Relaxed surfaces of Sn9As6OS2 (Cm)

Miller indices refer to the conventional cell with roughly a = 7.6 Å, b = 11.8 Å, c = 9.9 Å, beta = 91.8°. A slab's termination, or an adsorbate's site, needn't be the most stable one. Unless it was free, the lattice is the bulk crystal's, which may come from another functional.

A (001) slab (12 As, 2 O, 4 S and 18 Sn atoms), relaxed in r2SCAN with the first 17 atoms held:
36
Lattice="7.0194 0 0 -2.8997 6.3925 0 0 0 32.3403" pbc="T T F"
S 3.017 1.262 12.103
S -0.097 3.269 12.103
Sn 5.175 0.82 13.619
Sn -1.391 5.052 13.619
Sn 1.882 2.92 13.856
As 4.473 3.077 15.093
As 0.955 5.344 15.093
As 0.65 1.008 15.311
Sn 3.047 4.729 17.03
Sn 2.608 0.377 17.186
Sn -0.735 2.531 17.186
As 1.772 2.75 18.41
As 5.096 0.488 18.53
As -1.66 4.843 18.53
Sn 3.829 2.684 20.3
Sn 0.862 4.596 20.3
Sn 3.957 6.14 21.102
Sn 3.323 5.156 7.102
Sn 2.934 0.743 7.323
Sn -0.536 2.979 7.323
As 1.993 3.092 8.437
As 5.331 0.842 8.713
As -1.435 5.203 8.713
Sn 4.022 2.968 10.406
Sn 1.042 4.889 10.406
Sn 4.116 6.386 11.148
O 2.972 4.612 11.316
O 2.802 4.348 21.209
S 3.546 0.372 21.856
S -1.126 3.383 21.856
Sn 1.666 2.585 23.563
As 0.084 0.131 23.892
Sn 4.482 0.124 24.201
Sn -1.739 4.133 24.201
As 3.727 2.343 25.388
As 0.594 4.362 25.388

A (001) slab (24 As, 4 O, 8 S and 36 Sn atoms), relaxed in r2SCAN with the first 42 atoms held:
72
Lattice="7.0194 0 0 -1.2201 12.7849 0 0 0 34.0591" pbc="T T F"
Sn 6.113 1.407 12.066
Sn 1.993 7.799 12.066
Sn 2.331 3.604 12.223
Sn 5.674 5.759 12.223
Sn 5.231 9.997 12.223
Sn 1.554 12.151 12.223
As 4.838 3.385 13.447
As 0.718 9.778 13.447
As 1.405 1.292 13.567
As 1.142 5.647 13.567
As 4.305 7.685 13.567
As 4.042 12.039 13.567
Sn 3.928 1.539 15.337
Sn -0.125 3.451 15.337
Sn -0.192 7.932 15.337
Sn 2.775 9.844 15.337
Sn 2.903 6.388 16.139
Sn -1.217 12.78 16.139
O 5.866 1.789 16.211
O 1.747 8.182 16.211
S 2.803 3.123 17.03
S 5.917 5.13 17.03
S 5.703 9.516 17.03
S 1.797 11.522 17.03
Sn 1.509 1.341 18.545
Sn 1.055 5.573 18.545
Sn 4.408 7.733 18.545
Sn 3.955 11.965 18.545
Sn 4.781 3.473 18.782
Sn 0.662 9.865 18.782
As 3.854 1.048 20.02
As 0.353 3.315 20.02
As -0.265 7.44 20.02
As 3.253 9.708 20.02
As 3.549 5.385 20.237
As -0.571 11.777 20.237
Sn 5.947 1.664 21.956
Sn 1.827 8.056 21.956
Sn 2.165 3.862 22.113
Sn 5.508 6.016 22.113
Sn 5.065 10.254 22.113
Sn 1.388 12.408 22.113
S 6.43 4.637 7.139
S 2.942 3.203 7.323
Sn 1.901 1.152 8.507
Sn 4.663 7.329 8.598
Sn 1.282 4.972 8.71
Sn 4.363 11.599 8.696
Sn 5.029 3.322 8.765
Sn 0.991 9.484 8.778
As 0.06 7.171 9.984
As 4.174 0.693 10.141
As 3.449 9.34 10.099
As 0.587 2.861 10.236
As 3.793 5.256 10.221
As -0.387 11.273 10.3
As 1.268 1.651 23.395
As 4.832 3.665 23.436
As 0.969 5.924 23.411
As 4.139 7.953 23.437
As 0.448 9.984 23.415
As 3.793 12.283 23.402
Sn -0.191 3.012 25.433
Sn 2.707 10.193 25.367
Sn 2.719 6.664 25.503
Sn -0.423 8.347 25.547
Sn -0.941 12.247 25.452
Sn 4.005 1.116 25.584
O 6.059 1.168 26.147
O 1.739 8.439 26.075
S 5.056 10.242 26.691
S 1.614 11.965 26.822

A (132) slab (24 As, 4 O, 8 S and 36 Sn atoms), relaxed in r2SCAN with the first 36 atoms held:
72
Lattice="12.2268 0 0 0.9859 12.8051 0 0 0 23.7248" pbc="T T F"
O 3.311 8.416 9.974
Sn 2.035 10.076 10.422
As 11.385 3.653 10.485
As 7.559 7.541 10.519
As 11.885 7.958 10.455
Sn 5.195 1.464 10.62
Sn 9.477 1.702 10.555
Sn 5.551 5.705 10.58
Sn 9.954 6.053 10.627
Sn 10.303 10.3 10.596
As 12.131 12.311 10.579
Sn 1.183 1.74 10.713
As 7.108 3.398 10.701
Sn 2.536 6.575 10.727
Sn 6.064 9.989 10.731
As 8.005 11.865 10.734
S 4.014 11.693 10.751
S 3.246 3.27 10.916
O 0.756 1.838 12.809
As 9.33 1.38 13.29
Sn 11.706 3.498 13.256
As 9.816 9.88 13.319
As 5.003 0.963 13.354
Sn 7.748 3.722 13.43
As 9.576 5.733 13.413
Sn 7.908 7.929 13.389
Sn 3.981 11.932 13.414
Sn 3.626 7.691 13.454
Sn 11.84 7.967 13.547
As 5.539 9.625 13.535
Sn 8.384 12.28 13.461
Sn 3.509 3.411 13.565
S 1.459 5.115 13.585
As 5.45 5.287 13.569
Sn 13.193 12.802 13.562
S 1.676 9.497 13.751
As 1.045 1.984 7.213
O 4.574 2.444 7.386
As 1.687 10.356 7.609
Sn 12.026 8.382 7.711
As 9.257 1.27 7.792
Sn 7.727 8.018 7.769
Sn 4.292 0.482 7.856
Sn 11.808 4.09 7.918
As 9.532 5.549 7.902
Sn 3.714 8.373 7.875
Sn 7.491 3.687 7.95
S 5.424 5.412 8.012
As 1.571 5.874 7.962
As 9.659 9.924 8.017
Sn 8.267 12.296 8.002
Sn 12.686 12.757 7.965
Sn 3.308 3.792 8.103
S 5.824 9.805 8.149
O 11.264 7.906 15.627
S 11.617 2.898 15.873
Sn 5.494 1.488 16.004
Sn 9.534 1.33 16.109
As 7.528 3.256 16.077
Sn 10.169 6.183 16.15
As 3.362 7.26 16.124
As 7.661 7.665 16.102
Sn 6.255 10.055 16.07
Sn 1.429 5.324 16.178
Sn 2.253 9.682 16.226
Sn 10.334 9.735 16.174
As 8.052 12.027 16.229
Sn 1.241 1.115 16.331
Sn 5.802 5.612 16.298
As 3.126 3.028 16.351
As 4.093 11.486 16.604
S 12.461 10.696 17.095

A (021) slab (18 As, 3 O, 6 S and 27 Sn atoms), relaxed in r2SCAN with the first 18 atoms held:
54
Lattice="7.605 0 0 3.4965 11.5159 0 0 0 28.6737" pbc="T T F"
Sn 0.834 1.411 12.207
Sn 7.276 5.274 12.457
Sn 5.532 9.153 12.456
S 6.498 2.82 13.149
As 5.001 6.524 13.202
As 3.171 10.252 13.236
Sn 3.493 4.049 14.048
Sn 9.428 8 14.083
Sn 4.636 0.196 14.243
As 7.074 9.185 14.79
As 8.812 5.265 14.888
S 2.696 1.695 15.035
Sn 7.295 3.07 15.689
Sn 5.532 7.116 15.871
O 5.477 0.043 16.206
Sn 3.502 11.497 16.169
As 5.01 4.386 16.36
As 3.171 8.324 16.467
Sn 5.955 0.522 7.466
Sn 3.677 8.256 7.473
Sn 5.094 4.333 7.576
S 3.043 5.778 8.128
As 8.934 9.432 8.284
As 3.907 2.048 8.481
Sn 7.373 7.05 8.853
Sn 5.822 11.053 8.881
Sn 8.486 3.158 9.111
As 7.527 0.606 9.685
As 5.147 8.288 9.845
S 6.43 4.557 10.012
Sn 3.589 6.156 10.693
Sn 9.356 10.17 10.821
Sn 3.823 2.961 11.084
O 1.679 3.059 11.079
As 8.832 7.382 11.284
As 6.974 11.371 11.376
Sn 8.19 9.957 17.342
Sn 9.433 6.203 17.545
Sn 3.549 2.339 17.694
As 1.1 3.42 18.267
As 7.007 7.241 18.283
S 6.282 11.41 18.315
S 10.357 10.914 18.973
Sn 4.589 8.964 19.309
Sn 5.51 5.165 19.465
Sn 7.24 1.7 19.786
As 3.143 6.353 19.977
As 4.829 2.639 20.126
Sn 1.448 4.361 20.799
Sn 7.668 8.196 20.849
Sn 3.268 0.017 20.929
O 5.872 9.474 20.851
As 6.898 5.68 21.709
As 1.231 1.845 21.841

A (111) slab (12 As, 2 O, 4 S and 18 Sn atoms), relaxed in r2SCAN with the first 13 atoms held:
36
Lattice="7.0194 0 0 2.7339 11.9172 0 0 0 24.1261" pbc="T T F"
O 5.866 1.04 10.007
Sn 4.781 4.113 10.044
As 7.996 9.348 10.635
As 7.372 5.052 10.866
Sn 2.737 11.897 11.455
Sn 2.165 7.094 11.58
Sn 1.509 2.727 11.681
As 4.672 7.987 12.445
As 3.854 3.787 12.747
S 3.017 0.016 12.996
Sn 5.947 5.737 13.316
Sn 6.729 9.592 13.444
Sn 5.175 1.521 13.475
As 7.782 11.681 6.972
As 6.957 7.699 7.341
S 6.007 3.7 7.772
Sn 8.857 9.478 8.071
Sn 6.941 1.298 8.159
Sn 8.038 5.37 8.195
Sn 3.944 0.206 9.331
S 2.845 2.532 9.35
As 3.583 6.393 9.272
As 4.244 10.592 9.275
Sn 5.595 8.287 9.632
S 9.252 10.515 14.231
As 8.23 6.906 14.31
As 0.841 2.884 14.835
Sn 2.678 4.764 14.948
Sn 3.775 8.501 15.038
O 5.862 9.257 15.367
Sn 2.129 0.605 15.471
As 5.102 5.583 15.923
As 4.723 1.353 16.107
Sn 6.84 7.828 16.547
Sn 9.214 11.204 16.639
Sn 6.328 3.392 17.062
